Relaxed point defects in Sr3Ba3Lu2Ir2O12 (R32)

Each is one defect in a periodic cell, named by the atoms that it adds and removes. Nearby atoms may have rearranged, and its site needn't be the most stable one. Unless it was free, the lattice is the bulk crystal's, which may come from another functional.

Ir in place of one Sr atom (Ba9Ir7Lu6O36Sr8, charge +1), loosely relaxed in r2SCAN:
66
Lattice="5.01 -8.6776 0 -5.01 -8.6776 0 0 0 -11.4562" pbc="T T T"
Sr -1.806 -3.183 -11.453
O 0.565 -13.072 -11.066
O -1.543 -11.127 -11.119
O 1.108 -10.428 -11.08
Ir 0.045 -5.726 -10.472
O -0.669 -15.892 -9.973
O 4.054 -10.028 -9.976
O -3.23 -8.794 -9.993
Ba 1.74 -8.365 -9.603
Ba -3.078 -6.116 -9.597
Lu 0.052 -11.563 -9.492
Ba 1.311 -2.919 -9.55
O -0.628 -7.195 -9.073
O 1.696 -5.595 -9.138
O -0.949 -4.405 -9.13
Ir -4.989 -8.709 -8.654
O 0.956 -12.857 -7.977
O -1.577 -11.735 -8.009
O 0.679 -10.121 -7.961
Sr -1.319 -14.49 -7.673
Sr -1.778 -8.921 -7.71
Sr 3.185 -11.291 -7.645
Lu 0.026 -5.758 -7.604
O 3.463 -8.512 -7.354
O -4.04 -7.42 -7.317
O 0.64 -1.491 -7.313
Ir -0.001 -11.574 -6.631
O -0.981 -7.156 -6.142
O 1.679 -5.987 -6.093
O -0.693 -4.264 -6.074
Lu -4.99 -8.691 -5.764
Ba -3.163 -5.503 -5.751
Ba 1.843 -3.221 -5.769
Ba 1.33 -8.68 -5.743
O -0.675 -13.083 -5.28
O 1.616 -11.414 -5.276
O -0.97 -10.23 -5.27
Ir -0.021 -5.837 -4.783
O 0.665 -15.924 -4.186
O -4.119 -10.009 -4.215
O 3.432 -8.829 -4.153
Lu -0.056 -11.587 -3.796
Sr -1.819 -8.341 -3.825
Sr 3.144 -6.101 -3.816
Sr -1.402 -2.944 -3.827
O 0.585 -7.325 -3.46
O -1.614 -5.645 -3.463
O 0.918 -4.595 -3.47
Ir -0.005 -0.025 -2.872
O -1.02 -12.897 -2.26
O 1.57 -11.759 -2.274
Ba -3.277 -11.401 -2.075
O -0.901 -10.002 -2.011
Ba 1.318 -14.427 -1.898
Lu -0.027 -5.844 -1.855
Ba 1.738 -8.977 -1.842
O -3.301 -8.43 -1.631
O -0.731 -1.515 -1.569
O 4.046 -7.37 -1.544
Ir -0.014 -11.566 -0.909
O 0.726 -4.304 -0.364
O 1.104 -6.955 -0.346
O -1.584 -5.706 -0.339
Ir -2.204 -9.358 -0.237
Lu 4.962 -8.718 -0.029
Sr 3.178 -5.559 -0.015
